Relaxed structures: amorphous Si59Ge28P13 oxide

A learned potential made each cell by melting and quenching, and DFT then relaxed it at 0 K.

A cell of the glass, with its volume free (Ge9O66P4Si19), relaxed in r2SCAN+rVV10:
98
Lattice="11.3739 0 0 0 11.3739 0 0 0 11.3739" pbc="T T T"
O 4.779 9.346 0.048
Si 6.058 2.522 0.063
Ge 8.954 3.22 0.285
O 9.555 8.328 0.565
Ge 10.521 0.778 0.862
O 8.959 1.547 0.916
Ge 4.846 7.799 0.852
O 2.731 5.011 0.952
O 6.453 7.402 1.38
O 10.714 10.577 1.44
O 2.578 2.488 1.54
O 9.771 4.184 1.497
O 6.11 2.243 1.651
O 0.125 1.862 1.913
Si 10.056 9.164 1.857
O 3.83 7.923 2.233
P 1.466 2.245 2.515
O 8.198 5.947 2.695
O 11.192 8.437 2.743
Si 6.815 6.747 2.819
O 8.749 9.439 2.758
Ge 9.354 4.706 3.094
Si 5.909 1.817 3.162
O 4.475 1.089 3.342
O 5.687 5.685 3.311
O 1.17 3.476 3.445
O 1.867 1.077 3.476
O 6.982 0.677 3.58
Si 3.588 8.403 3.732
O 2.138 9.094 3.832
O 10.586 5.622 3.92
O 6.906 7.962 3.905
O 8.938 3.279 4.054
Si 0.586 8.866 4.116
O 6.022 3.059 4.205
Si 8.214 8.878 4.171
O 4.652 9.518 4.237
Si 3.262 1.156 4.375
Ge 5.97 4.707 4.733
O 3.679 7.146 4.722
O 11.334 10.264 4.663
O 9.291 7.896 4.824
O 3.266 2.64 5.031
Si 7.168 0.19 5.117
Ge 1.862 3.656 5.098
Si 10.408 6.763 5.079
O 7.993 10.171 5.116
O 0.408 7.624 5.169
O 10.268 1.417 5.269
O 7.486 5.251 5.443
O 3.258 11.341 5.446
Si 9.035 2.468 5.48
O 2.114 5.274 5.584
Si 4.513 10.322 5.642
O 7.837 1.446 5.871
O 4.722 5.015 5.893
Si 3.494 6.083 5.898
O 5.79 11.266 5.887
Ge 10.933 11.337 5.955
O 0.745 3.001 6.265
O 9.929 5.978 6.403
O 9.019 3.561 6.7
Si 8.567 5.13 6.675
O 0.982 0.558 6.808
O 4.318 9.281 6.835
O 10.025 10.433 7.103
O 3.45 6.852 7.317
P 1.233 1.995 7.401
O 8.184 8.509 7.573
O 2.59 2.201 7.872
Si 4.357 8.062 7.892
O 7.887 5.821 7.975
Si 8.944 9.859 8.123
O 5.847 7.51 8.174
O 0.064 2.207 8.413
Si 7.433 7.322 8.421
O 7.862 11.042 8.486
O 3.691 8.639 9.263
O 5.322 10.446 9.316
O 9.64 9.39 9.519
Ge 6.857 11.059 9.924
Si 0.044 2.373 10.034
O 2.924 4.922 9.981
O 7.817 7.551 9.993
P 4.071 9.902 10.122
O 10.115 3.309 10.347
O 3.007 10.851 10.381
O 11.124 0.877 10.622
O 6.516 1.232 10.572
O 1.429 2.866 10.625
Si 8.666 8.771 10.673
O 4.567 2.976 11.034
P 2.853 6.023 11.084
O 1.913 7.136 11.052
O 7.631 9.988 11.088
O 7.302 3.607 11.219
O 4.385 6.515 11.156
Ge 2.907 3.533 11.277

A cell of the glass, with its volume free (Ge9O66P4Si19), relaxed in r2SCAN+rVV10:
98
Lattice="11.3111 0 0 0 11.3111 0 0 0 11.3111" pbc="T T T"
O 2.249 4.803 0.021
O 4.147 9.101 0.151
Ge 2.857 1.033 0.328
O 7.751 4.72 0.307
O 0.189 9.807 0.359
O 9.094 2.58 0.519
O 2.086 7.658 0.463
Ge 9.384 0.916 0.878
Si 5.511 9.263 1.073
O 2.703 2.501 1.22
Si 8.73 3.913 1.321
O 6.01 1.985 1.448
Si 2.367 4.066 1.452
O 2.369 11.128 1.486
O 10.951 0.936 1.657
Ge 0.645 10.808 1.729
O 5.549 10.696 1.817
O 8.062 0.359 1.915
O 9.871 4.775 2.004
O 5.589 8.023 2.103
O 0.977 4.265 2.167
Si 6.497 0.642 2.265
O 3.533 4.694 2.369
O 7.981 3.418 2.722
Si 11.101 4.893 3.018
O 6.193 5.149 2.979
O 0.271 10.293 3.353
O 11.131 6.459 3.469
P 7.283 4.437 3.647
Si 5.405 7.675 3.686
O 6.255 0.804 3.867
Si 3.709 5.054 3.93
O 4.41 6.49 4.137
O 8.356 5.415 4.244
O 4.678 8.975 4.297
O 6.866 7.605 4.396
O 11.225 4.056 4.452
O 2.251 5.23 4.613
O 4.353 3.786 4.731
O 2.452 10.278 4.721
Si 0.881 9.959 4.82
O 6.947 3.586 4.891
Si 10.952 7.132 4.941
O 0.573 8.412 5.079
Si 7.981 6.741 5.16
O 9.396 7.494 5.24
Si 3.809 9.744 5.391
Si 6.027 0.526 5.457
Si 0.98 4.767 5.48
Si 5.555 3.433 5.733
O 4.727 10.976 5.838
O 0.196 6.074 6.045
O 7.354 11.085 6.027
O 0.301 10.715 6.139
O 5.674 1.916 6.226
O 7.39 6.287 6.604
O 3.347 8.864 6.686
O 1.53 3.963 6.776
O 5.54 4.451 6.965
O 9.663 0.544 7.415
O 9.122 9.132 7.43
Ge 8.334 10.738 7.417
Si 6.186 5.799 7.596
Si 11.171 11.271 7.584
O 5.017 6.907 7.694
O 0.907 1.174 7.944
Ge 4.118 8.323 8.131
Si 1.647 4.347 8.337
O 9.742 6.641 8.387
O 0.216 4.99 8.733
O 2.958 5.225 8.743
Si 9.056 8.088 8.701
O 5.151 9.565 8.76
O 11.262 10.372 8.945
O 7.467 10.843 8.934
O 7.462 7.941 9.006
O 9.152 4.306 9.058
O 6.636 5.366 9.087
O 1.954 2.971 9.171
P 0.958 1.785 9.39
P 10.19 5.464 9.369
O 2.892 8.235 9.423
Ge 6.68 9.411 9.568
Ge 7.602 4.201 9.947
O 10.979 2.16 9.952
O 6.89 2.57 9.983
O 9.723 8.692 10.038
O 1.767 0.777 10.265
Ge 3.646 5.125 10.377
Si 10.535 10.041 10.386
O 4.397 1.077 10.784
O 10.264 5.842 10.769
O 4.295 6.728 10.77
O 9.447 11.182 10.805
O 4.851 3.985 10.882
P 3.242 7.925 10.942
Ge 5.538 2.386 11.115
O 6.715 9.301 11.296

A cell of the glass, with its volume free (Ge9O66P4Si19), relaxed in r2SCAN+rVV10:
98
Lattice="11.4378 0 0 0 11.4378 0 0 0 11.4378" pbc="T T T"
Si 5.751 7.867 0.034
Ge 6.67 1.197 0.157
Si 4.373 10.558 0.221
Si 0.774 4.69 0.486
O 5.228 9.25 0.648
O 6.046 2.722 0.708
O 3.47 3.033 0.666
Ge 10.784 10.623 0.672
O 6.121 6.688 1.027
Ge 10.66 2.214 1.095
O 0.658 3.207 1.118
O 7.608 0.636 1.52
O 11.092 0.616 1.647
O 1.222 5.756 1.605
O 3.821 11.185 1.612
Si 4.82 3.133 1.676
O 10.527 9.348 1.829
O 9.481 2.951 2.124
O 4.971 4.649 2.091
O 8.035 5.133 2.16
Ge 6.401 5.716 2.502
O 4.443 2.037 2.796
Si 4.386 0.42 2.982
Si 9.196 4.333 2.963
O 10.558 5.214 2.999
Si 7.333 0.704 3.127
Si 0.536 5.962 3.079
Si 11.353 9.08 3.205
O 6.687 7.495 3.269
O 1.267 9.973 3.299
O 5.898 11.349 3.333
O 0.298 7.53 3.362
O 8.68 0.041 3.746
O 7.16 2.133 3.821
O 3.336 0.022 4.135
O 6.362 5.024 4.15
O 1.538 5.362 4.196
Si 2.39 10.187 4.447
O 8.914 4.012 4.523
O 3.287 8.842 4.496
O 7.807 9.318 4.518
O 10.407 9.525 4.45
P 6.974 8.07 4.612
O 4.211 6.38 4.797
Si 9.063 10.321 4.784
Ge 7.68 3.024 5.284
Ge 5.167 4.841 5.431
Si 4.189 7.852 5.375
O 5.722 8.496 5.388
O 7.841 7.099 5.471
O 3.514 4.149 5.721
Si 2.073 4.912 5.651
O 1.692 10.383 5.885
O 6.15 3.4 6.059
O 0.864 3.95 6.244
O 8.705 1.993 6.337
O 9.069 10.83 6.307
O 11.209 0.864 6.681
O 5.943 6 6.691
O 2.05 6.221 6.669
P 7.45 6.281 6.795
Si 9.581 0.803 6.973
O 8.37 5.167 6.976
O 3.748 7.969 6.953
Ge 1.196 11.391 7.182
O 2.422 1.154 7.637
Ge 0.062 4.068 7.781
P 2.797 7.025 7.778
O 7.596 7.431 7.873
O 3.784 5.915 8.386
O 0.059 5.721 8.455
O 9.52 0.694 8.579
O 9.91 3.771 8.591
O 1.156 10.378 8.617
O 0.936 2.996 8.845
O 2.018 7.713 8.782
Si 2.078 1.919 9.017
O 6.372 5.807 9.4
Si 7.521 6.965 9.456
O 3.358 2.795 9.605
Ge 10.177 5.266 9.555
Si 4.796 5.998 9.653
O 8.931 6.39 9.929
Si 9.245 0.908 10.14
Si 1.722 10.683 10.123
O 1.708 0.892 10.208
O 7.696 1.369 10.234
O 7.023 8.134 10.448
O 4.541 7.335 10.489
O 4.494 4.688 10.587
O 3.223 10.232 10.565
P 3.312 3.769 10.787
O 2.031 4.601 10.821
O 10.158 2.049 10.861
O 9.51 10.935 10.946
O 5.37 0.213 10.995
O 10.861 5.074 11.16
O 0.735 10.067 11.228

A cell of the glass, with its volume free (Ge9O66P4Si19), relaxed in r2SCAN+rVV10:
98
Lattice="11.4602 0 0 0 11.4602 0 0 0 11.4602" pbc="T T T"
O 1.826 1.364 0.249
O 8.448 2.989 0.301
O 4.171 7.852 0.253
O 10.703 6.875 0.545
O 2.413 3.712 0.584
Si 2.467 11.386 0.808
O 8.299 7.9 0.944
O 6.383 1.135 0.985
Si 3.014 7.013 0.997
Si 11.103 10.62 1.419
O 1.262 10.605 1.491
O 3.68 5.655 1.61
Si 9.79 7.771 1.571
O 10.555 9.157 1.741
Si 8.379 3.424 1.839
O 3.64 0.228 1.871
Ge 4.885 1.48 1.917
O 9.393 4.683 1.919
Si 3.165 4.174 2.002
O 2.504 7.922 2.257
O 4.294 3.094 2.402
O 10.467 0.113 2.517
O 6.95 3.919 2.483
O 8.827 2.241 2.844
O 0.159 2.696 3.065
O 9.614 7.218 3.076
O 2.094 4.274 3.179
Ge 10.351 1.57 3.377
Ge 9.575 5.536 3.431
O 5.573 0.944 3.478
Si 0.723 3.937 3.938
Ge 2.976 7.91 3.926
O 11.182 5.209 3.96
Si 6.821 4.369 4.065
O 5.574 5.384 4.289
O 4.699 7.947 4.42
O 8.235 5.107 4.476
O 1.194 0.029 4.603
O 2.951 6.283 4.659
O 1.924 9.058 4.699
Ge 6.339 1.38 4.95
Si 4.566 6.399 5.04
O 10.251 1.409 5.088
O 6.611 3.106 5.057
O 7.804 0.496 5.296
P 1.723 10.424 5.442
O 0.882 3.617 5.517
Si 9.246 0.534 5.988
O 3.134 10.716 6.079
O 9.754 10.468 6.21
O 5.452 0.839 6.362
O 4.673 6.255 6.635
O 0.859 9.998 6.673
O 11.378 5.814 6.819
Ge 3.847 0.618 6.931
O 2.986 2.13 6.853
Si 0.417 4.287 6.905
Si 10.798 9.764 7.225
O 9.305 1.342 7.432
O 10.584 8.182 7.423
O 10.607 3.474 7.602
O 1.704 4.398 7.875
Si 10.655 6.671 7.989
Ge 2.977 3.286 8.145
Si 5.064 5.614 8.058
O 6.659 5.678 8.127
O 9.186 6.029 8.118
O 0.358 1.371 8.151
P 10.509 2.014 8.2
O 4.516 4.091 8.226
O 3.861 0.321 8.642
O 10.609 10.491 8.649
Si 7.986 5.447 9.001
O 4.296 9.256 9.186
O 8.007 3.863 9.302
O 4.458 6.467 9.299
O 11.429 6.497 9.422
O 9.883 2.156 9.64
O 2.495 2.731 9.755
Si 4.18 10.739 9.817
O 9.158 8.621 10.03
O 7.283 1.425 10.103
Ge 4.887 7.923 10.137
Si 8.406 2.611 10.21
Ge 10.467 9.78 10.207
O 7.985 6.243 10.406
O 6.539 8.364 10.379
O 5.564 11.179 10.541
O 0.425 8.783 10.551
Si 7.984 7.823 10.823
Si 0.353 7.188 10.851
O 3.027 10.67 10.939
P 6.834 0.338 11.177
P 2.796 2.467 11.215
O 4.224 2.061 11.45
O 1.792 6.699 11.436
O 10.627 11.05 11.379
O 7.881 10.82 11.451

A cell of the glass, with its volume free (Ge9O66P4Si19), relaxed in r2SCAN+rVV10:
98
Lattice="11.2731 0 0 0 11.2731 0 0 0 11.2731" pbc="T T T"
O 7.668 4.669 0.052
O 7.337 2.169 0.228
Ge 7.69 6.379 0.234
O 9.351 6.846 0.168
O 4.519 3.625 0.295
Si 1 5.632 0.304
O 8.006 9.49 0.294
O 1.787 2.306 0.406
O 3.724 0.36 0.473
O 2.563 5.461 0.464
Si 3.862 4.829 1.15
Si 2.429 1.023 1.175
O 1.244 11.179 1.231
O 4.859 6.067 1.357
O 9.067 0.688 1.579
Si 7.598 1.418 1.606
O 10.565 3.171 1.558
O 6.467 0.25 1.718
Ge 7.042 9.878 1.692
O 0.334 5.432 1.842
O 1.946 8.769 1.821
O 5.579 8.936 1.803
O 7.319 6.831 1.901
O 10.853 9.654 2.174
P 1.136 9.916 2.177
Ge 5.663 7.266 2.295
O 3.526 4.113 2.543
P 11.151 4.166 2.575
O 2.803 1.566 2.657
Ge 9.589 10.764 2.75
O 7.508 2.407 2.898
O 8.186 9.755 3.056
Si 2.642 3.032 3.298
O 1.059 3.479 3.264
O 1.487 10.585 3.565
O 10.146 4.566 3.655
O 2.796 6.333 3.947
O 10.388 0.48 3.962
O 5.184 7.318 3.997
Ge 7.321 2.357 4.625
P 4.04 6.484 4.691
Si 0.435 11.132 4.703
O 3.085 3.062 4.832
O 5.685 2.713 5.023
O 4.81 5.146 4.982
O 7.554 0.757 5.27
O 8.38 3.543 5.317
Si 9.809 4.275 5.294
O 11.239 9.769 5.372
Si 4.468 3.626 5.467
O 1.139 0.97 5.634
O 11.054 3.402 5.772
O 9.724 5.632 6.141
O 3.865 7.153 6.103
O 1.247 7.622 6.293
Si 0.228 8.847 6.64
P 7.723 0.157 6.741
O 8.733 10.385 6.712
Ge 0.475 2.147 6.761
O 4.177 3.644 7.036
O 10.084 8.234 7.03
Si 2.53 7.05 7.084
O 6.256 10.891 7.054
O 2.277 5.496 7.421
O 3.778 10.121 7.412
Ge 9.408 6.722 7.467
O 10.532 1.334 7.641
O 7.926 1.345 7.703
O 1.702 2.901 7.737
O 1.015 9.794 7.726
O 7.684 6.712 7.759
Si 2.837 4.046 7.862
Si 5.293 10.022 8.021
O 5.68 8.446 8.138
Si 2.506 9.621 8.329
O 2.734 7.984 8.408
Si 6.977 7.752 8.809
Ge 9.364 1.492 8.964
O 10.219 6.473 8.999
O 8.003 8.954 9.052
O 3.42 4.167 9.354
O 8.718 3.087 9.45
O 6.076 3.426 9.542
O 4.067 1.693 9.624
O 5.234 10.637 9.557
O 2.639 10.557 9.652
O 8.846 0.041 9.82
Si 4.541 3.197 10.004
Si 3.937 0.162 10.145
O 10.763 1.626 10.218
O 6.647 7.023 10.235
O 10.259 8.996 10.217
Si 8.813 9.775 10.177
Si 10.41 7.384 10.345
Si 7.452 3.361 10.411
O 0.364 4.444 10.664
O 0.604 7.04 10.945
Ge 0.16 2.798 11.205

A cell of the glass, with its volume free (Ge9O66P4Si19), relaxed in r2SCAN+rVV10:
98
Lattice="11.362 0 0 0 11.362 0 0 0 11.362" pbc="T T T"
O 9.412 4.009 0.013
Si 8.348 7.568 0.035
O 0.077 5.744 0.068
O 9.883 0.069 0.424
O 6.855 7.769 0.684
Si 10.091 5.252 0.789
O 2.459 3.233 0.869
O 9.083 6.495 0.963
P 5.479 8.402 0.957
Si 1.586 8.745 1.038
O 0.172 9.533 1.024
O 2.773 9.945 0.974
P 3.22 0.022 1.129
Ge 8.484 0.854 1.095
O 4.362 7.389 1.19
O 4.687 0.216 1.402
O 7.449 10.961 1.71
O 0.081 2.06 1.954
O 5.593 9.311 2.139
Ge 1.749 2.349 2.19
O 2.411 0.693 2.267
O 8.79 2.125 2.264
O 10.444 4.697 2.26
O 2.015 7.848 2.268
Ge 10.193 3.041 2.691
Ge 5.947 11.142 2.67
Ge 3.613 7.161 2.917
O 6.275 1.47 3.134
O 2.676 5.622 3.19
O 5.244 6.404 3.26
O 4.441 3.774 3.475
O 1.958 3.283 3.642
O 7.142 3.951 3.828
P 3.139 4.318 3.875
O 3.711 8.407 4.175
O 5.246 10.678 4.214
Si 6.842 2.402 4.298
Ge 6.265 5.438 4.251
O 10.228 3.198 4.427
O 7.585 6.623 4.503
O 10.549 0.73 4.959
O 8.244 1.784 4.96
Si 4.714 9.361 5.017
P 9.769 1.923 5.249
O 3.022 4.578 5.389
O 5.876 2.394 5.622
Si 7.414 7.746 5.645
O 6.007 8.541 5.555
O 8.646 8.839 5.706
O 5.591 5.189 5.886
O 3.855 9.939 6.287
O 0.935 5.62 6.601
O 9.927 2.482 6.696
Ge 6.119 3.739 6.696
Si 2.183 4.628 6.76
O 10.532 7.502 6.849
Si 9.715 8.904 6.938
O 1.67 3.113 7.03
O 7.806 3.996 7.044
O 7.455 6.919 7.081
O 10.672 10.185 7.119
O 3.033 0.853 7.523
Si 9.236 3.622 7.638
Si 11.132 6.198 7.556
Si 3.19 10.588 7.595
O 10.084 4.988 7.783
O 3.203 5.288 7.826
Si 1.847 1.848 8.024
O 1.729 9.979 7.966
O 5.358 3.323 8.203
O 0.533 0.923 8.269
O 8.889 8.96 8.343
Si 0.293 10.664 8.316
Ge 7.625 7.798 8.552
O 6.2 8.729 8.773
O 4.112 10.251 8.894
O 0.361 6.668 8.994
O 9.16 2.877 9.064
O 3.812 7.621 9.112
Si 3.605 6.017 9.207
O 2.198 2.653 9.404
Si 4.763 8.895 9.426
Si 5.574 3.909 9.697
O 4.994 5.417 9.755
O 11.121 10.215 9.798
O 8.078 6.872 9.952
O 7.091 4.05 10.164
O 2.433 5.639 10.262
Si 1.073 6.503 10.431
Si 8.399 3.155 10.453
O 4.78 2.904 10.7
Ge 3.125 2.464 10.822
O 1.547 7.945 10.99
O 5.064 9.149 11.027
O 2.913 0.709 11.143
O 7.877 1.773 11.099
O 9.214 8.919 11.254
Si 10.436 10.012 11.269
